Relaxed crystal structures

NbV3O8 (P2/m), relaxed in r2SCAN+U:
{"group": "P2/m", "cell": {"a": 9.155, "b": 3.018, "c": 4.565, "beta": 90.8}, "sites": [["Nb", "1a", 0, 0, 0], ["V", "1d", 0.5, 0, 0], ["V", "2n", 0.2687, 0.5, 0.4838], ["O", "2m", 0.1538, 0, 0.3098], ["O", "2m", 0.6532, 0, 0.299], ["O", "2n", 0.4003, 0.5, 0.2069], ["O", "2n", 0.9005, 0.5, 0.1977]]}

NbV3O8 (P2/m), relaxed in HSE06:
{"group": "P2/m", "cell": {"a": 9.144, "b": 3.003, "c": 4.557, "beta": 91}, "sites": [["Nb", "1a", 0, 0, 0], ["V", "1d", 0.5, 0, 0], ["V", "2n", 0.2692, 0.5, 0.4814], ["O", "2m", 0.1539, 0, 0.3101], ["O", "2m", 0.6536, 0, 0.3015], ["O", "2n", 0.3988, 0.5, 0.2093], ["O", "2n", 0.9014, 0.5, 0.1959]]}
